Computed properties of FrAgCu2S2 (C2/m)

FrAgCu2S2 was derived from FrAuCu2S2 (C2/m; itself a constructed crystal) by replacing Au by Ag.

How was it computed?
The geometry is from PBEsol (VASP, 500 eV cutoff) under symmetry constraints. Single-point runs followed with the hybrid HSE06 (VASP) and the hybrid DSH (VASP). Values from BEEF-vdW (VASP) follow a separate relaxation.

Computing times, on virtual CPUs of a shared Intel Xeon server
Method | k-points | One run
PBEsol (VASP) | 8×8×6 | 3.7 min on 2 CPUs
BEEF-vdW (VASP) | 8×8×6 | 5.1 min on 2 CPUs
DSH (VASP) | 5×5×3 | 8.2 min on 16 CPUs
HSE06 (VASP) | 8×8×6 | 48 min on 16 CPUs
One run is the wall time to compute the 6-atom cell from scratch, at fixed geometry with those k-points, plus any analysis of its bands, orbitals and charges, which differs between methods. HSE06 (VASP) takes its exact exchange from every second k-point along each axis. One run of DSH (VASP) leaves out the run for its permittivity.

The DSH k-mesh misses a band edge, which was reached by a step of 0.13 eV along the PBEsol bands. The formation energy's elemental references include the S8 molecule. DSH is the doubly screened hybrid on PBE, with full exact exchange at short range, a share 1/ε∞ at long range, and a range that follows from the valence electrons' density. By the cell's electronic permittivity in PBEsol, 1/ε∞ is 19.4%. BEEF-vdW is a GGA with nonlocal correlation for dispersion forces, fitted with surface chemistry in mind. BEEF-vdW typically makes a semiconductor's gap 0.9 eV too narrow.

What does the calculation predict?
Property | Method and value
Band gap (eV) | PBEsol gives 1.62, HSE06 gives 2.68, DSH gives 3.63, BEEF-vdW gives 2.02
Formation energy (eV/atom) | PBEsol gives −0.463, BEEF-vdW gives −0.575
Volume per atom (Å³) | PBEsol gives 28.40, BEEF-vdW gives 31.77
Bulk modulus (GPa) | PBEsol gives 17
Harmonic-mean electron mass (m_e) | BEEF-vdW gives 0.640
Harmonic-mean hole mass (m_e) | BEEF-vdW gives 0.90

In PBEsol the gap is indirect; the valence edge is mainly Cu d and S p; the conduction edge is mainly Ag p, Cu p and Cu d. The machine-learned potential PET-MAD-S 1.6 has no result, as it relaxes the parent to another structure.

Where are the atoms?
The crystal is monoclinic (C2/m). Its primitive cell in extended XYZ format, in Å:
6
Lattice="4.8689 -2.6427 -0.0504 4.8689 2.6427 -0.0504 -0.0902 0 6.6215" pbc="T T T"
S 3.048 0 4.843
S 6.6 0 1.677
Cu 2.389 1.321 3.286
Cu 2.389 -1.321 3.286
Ag 4.824 0 3.26
Fr 0 0 0